Relaxed surfaces of LaCa2ReP2O12 (I41/amd)

Miller indices refer to the conventional cell with roughly a = 7.2 Å, c = 19.4 Å. A slab's termination, or an adsorbate's site, needn't be the most stable one. Unless it was free, the lattice is the bulk crystal's, which may come from another functional.

A (100) slab (12 Ca, 6 La, 72 O, 12 P and 6 Re atoms), relaxed in r2SCAN:
108
Lattice="7.2211 0 0 0 18.8815 0 0 0 25.5656" pbc="T T F"
O 0 5.789 7.646
O 3.611 17.813 7.646
O 3.611 5.267 8.029
O 0 18.335 8.029
O 3.611 11.65 8.141
O 0 11.952 8.141
O 2.268 1.102 8.921
O 4.953 1.102 8.921
O 1.343 3.619 8.921
O 5.878 3.619 8.921
Re 3.611 0.009 8.971
Re 0 4.712 8.971
P 3.611 6.318 9.124
O 2.373 7.265 9.087
O 4.848 7.265 9.087
Ca 0 7.951 9.1
Ca 3.611 15.651 9.1
O 1.237 16.337 9.087
O 5.984 16.337 9.087
P 0 17.284 9.124
O 1.204 9.955 9.224
O 6.017 9.955 9.224
O 2.406 13.647 9.224
O 4.815 13.647 9.224
La 3.611 9.541 9.278
P 0 10.944 9.274
P 3.611 12.658 9.274
La 0 14.061 9.278
Ca 0 1.323 9.368
Ca 3.611 3.398 9.368
O 3.611 5.452 10.447
O 0 5.699 10.389
O 3.611 17.903 10.389
O 0 18.15 10.447
O 0 11.771 10.59
O 3.611 11.831 10.59
O 0 8.307 11.422
O 3.611 15.295 11.422
O 0 2.248 11.539
O 3.611 2.472 11.539
O 3.611 8.92 11.574
O 0 14.682 11.574
O 2.396 0.583 12.783
O 4.825 0.583 12.783
P 3.611 1.551 12.783
P 0 3.169 12.783
O 1.214 4.138 12.783
O 6.007 4.138 12.783
La 3.611 4.806 12.783
Ca 0 6.167 12.783
O 2.361 7.039 12.783
O 4.86 7.039 12.783
P 3.611 7.948 12.783
Re 0 9.369 12.783
O 1.363 10.415 12.783
O 5.858 10.415 12.783
Ca 3.611 10.999 12.783
Ca 0 12.603 12.783
O 2.248 13.187 12.783
O 4.973 13.187 12.783
Re 3.611 14.233 12.783
P 0 15.654 12.783
O 1.249 16.563 12.783
O 5.972 16.563 12.783
Ca 3.611 17.435 12.783
La 0 18.796 12.783
O 0 2.248 14.027
O 3.611 2.472 14.027
O 3.611 8.92 13.991
O 0 14.682 13.991
O 0 8.307 14.143
O 3.611 15.295 14.143
O 0 11.771 14.975
O 3.611 11.831 14.975
O 3.611 5.452 15.118
O 0 18.15 15.118
O 0 5.699 15.177
O 3.611 17.903 15.177
Ca 0 1.323 16.198
Ca 3.611 3.398 16.198
La 3.611 9.541 16.288
O 1.204 9.955 16.341
O 6.017 9.955 16.341
P 0 10.944 16.292
P 3.611 12.658 16.292
O 2.406 13.647 16.341
O 4.815 13.647 16.341
La 0 14.061 16.288
P 3.611 6.318 16.442
P 0 17.284 16.442
O 2.373 7.265 16.479
O 4.848 7.265 16.479
Ca 0 7.951 16.466
Ca 3.611 15.651 16.466
O 1.237 16.337 16.479
O 5.984 16.337 16.479
Re 3.611 0.009 16.595
O 2.268 1.102 16.644
O 4.953 1.102 16.644
O 1.343 3.619 16.644
O 5.878 3.619 16.644
Re 0 4.712 16.595
O 3.611 11.65 17.424
O 0 11.952 17.424
O 3.611 5.267 17.537
O 0 18.335 17.537
O 0 5.789 17.92
O 3.611 17.813 17.92

A (103) slab (12 Ca, 6 La, 72 O, 12 P and 6 Re atoms), relaxed in r2SCAN:
108
Lattice="7.2211 0 0 -3.6105 14.3684 0 0 0 28.8176" pbc="T T F"
O -2.212 13.963 7.726
O 3.939 4.849 7.821
O 2.216 13.695 7.824
La 3.675 9.158 8.208
Ca -0.024 13.538 8.242
O -0.231 1.789 8.287
O -1.214 9.49 8.313
O 1.334 9.467 8.315
O -0.316 6.767 8.463
Re 7.188 0.094 8.554
O 3.723 1.529 8.702
Ca 5.179 3.337 8.761
O 1.707 5.224 8.902
P 3.213 5.473 8.992
P 0.063 9.961 9.032
O 3.717 11.415 8.993
O 0.07 11.529 9.05
O 3.513 6.999 9.072
Re 0.098 6.066 9.948
O -0.386 4.344 10.033
P 3.68 1.321 10.237
O 3.765 4.885 10.34
O -3.544 14.302 10.276
O 0.092 14.162 10.418
O 0.065 9.572 10.533
P 3.718 11.066 10.486
O 3.721 9.514 10.58
O 4.957 2.041 10.794
O 2.465 1.98 10.904
O 1.396 6.803 10.919
O -1.182 6.73 10.978
O -2.289 11.68 11.206
O 2.497 11.667 11.204
Ca 0.217 2.545 11.372
Ca 3.748 7.11 11.404
La 0.106 11.934 11.576
Ca 0.122 8.137 12.483
Ca 3.709 13.106 12.542
La 3.756 3.522 12.606
O 1.351 3.892 12.93
O 6.153 3.825 12.982
O 2.378 8.525 13.038
O -2.128 8.56 13.034
O 1.361 13.583 13.149
O 0.122 1.1 13.206
O -1.133 13.585 13.168
O 0.13 10.412 13.393
O 3.78 5.94 13.522
O 3.737 1.397 13.688
P 0.136 4.472 13.71
O 0.113 6.009 13.667
O 3.708 10.959 13.71
Re 3.728 9.241 13.824
P 0.119 14.224 13.812
Re 0.118 0.79 14.911
P 0.119 10.176 14.924
P 3.747 5.559 15.025
O 0.126 8.634 15.047
O 3.708 13.441 15.025
O 3.723 4.022 15.068
O 0.169 4.091 15.213
O 0.13 13.988 15.342
O 3.732 8.931 15.529
O -1.133 10.815 15.567
O 1.361 10.817 15.586
O 1.482 1.472 15.701
O 5.989 1.507 15.697
O 4.962 6.139 15.805
O 2.543 6.206 15.754
La 0.145 6.509 16.129
Ca 3.709 11.294 16.193
Ca 3.732 1.894 16.252
La 0.106 12.466 17.159
Ca 0.137 2.921 17.331
Ca 3.827 7.487 17.363
O -2.289 12.72 17.529
O 2.497 12.733 17.532
O 5.007 3.228 17.816
O 2.428 3.301 17.757
O -1.146 8.051 17.831
O 1.346 7.99 17.941
O 0.11 0.518 18.155
O 3.675 0.459 18.202
P 3.718 13.333 18.249
O 0.092 10.237 18.317
O 0.154 5.146 18.395
P 0.07 8.71 18.498
O 3.677 10.097 18.459
O 3.224 5.687 18.702
Re 3.709 3.965 18.787
P 3.674 0.07 19.703
O -0.097 3.032 19.663
P -0.397 4.559 19.743
O 0.07 12.871 19.685
O 3.717 12.985 19.742
O 5.318 4.807 19.833
Ca 1.568 6.695 19.974
O 0.112 8.503 20.033
Re 3.577 9.937 20.181
O 3.294 3.264 20.272
O 2.397 0.542 20.422
O 4.944 0.564 20.42
O 3.38 8.242 20.448
La 0.065 0.873 20.527
Ca -0.024 10.862 20.493
O 0.329 5.183 20.914
O 2.216 10.705 20.911
O -2.212 10.437 21.009

A (110) slab (8 Ca, 4 La, 48 O, 8 P and 4 Re atoms), relaxed in r2SCAN:
72
Lattice="10.2121 0 0 -5.1061 9.4408 0 0 0 25.2115" pbc="T T F"
O 1.661 3.616 7.502
O 3.445 5.825 7.502
O 6.875 0.511 8.003
O 8.307 2.654 8.038
O -3.201 6.786 8.038
O -1.769 8.93 8.003
Re 2.553 4.72 8.472
Ca 2.349 1.34 8.824
P 7.581 1.565 8.843
P -2.475 7.876 8.843
Ca 2.758 8.101 8.824
La -2.553 4.72 9.011
O 3.586 3.69 9.419
O 1.52 5.75 9.419
O 8.591 0.688 9.692
O -3.485 8.753 9.692
O 6.631 2.375 9.792
O -1.524 7.066 9.792
O 4.071 1.032 10.401
O 0.917 2.288 10.43
O 4.19 7.153 10.43
O 1.035 8.409 10.401
O -0.815 4.181 10.502
O 5.921 5.26 10.502
La 0 0 11.341
Re 5.106 0 11.324
P 0.055 3.198 11.334
Ca 4.991 3.209 11.319
Ca 0.115 6.232 11.319
P 5.051 6.243 11.334
O -0.81 2.295 12.23
O 0.93 4.174 12.159
O 4.176 5.267 12.159
O 5.916 7.146 12.23
O 6.021 1.058 12.326
O -0.915 8.383 12.326
O 6.744 3.662 12.885
O -1.638 5.778 12.885
O 3.363 2.426 12.981
O 1.743 7.015 12.981
O 1.623 0.547 13.053
O 3.483 8.894 13.053
P 2.498 1.522 13.877
Ca 7.774 1.511 13.893
Re -2.553 4.72 13.887
La 2.553 4.72 13.871
Ca -2.668 7.93 13.893
P 2.608 7.919 13.877
O 3.368 0.539 14.709
O 1.738 8.901 14.709
O 1.636 2.432 14.781
O -1.518 3.689 14.811
O 6.624 5.752 14.811
O 3.47 7.008 14.781
O 6.135 2.346 15.42
O -1.029 7.095 15.42
O 4.174 4.032 15.52
O 0.932 5.408 15.52
O 9.179 1.03 15.792
O -4.073 8.411 15.792
La 5.106 0 16.2
P 5.184 3.155 16.368
Ca 0.204 3.381 16.388
Ca 4.902 6.06 16.388
P -0.078 6.285 16.368
Re 0 0 16.739
O 4.458 2.066 17.174
O 5.89 4.209 17.208
O -0.784 5.231 17.208
O 0.648 7.375 17.174
O 0.892 1.104 17.709
O 4.214 8.336 17.709
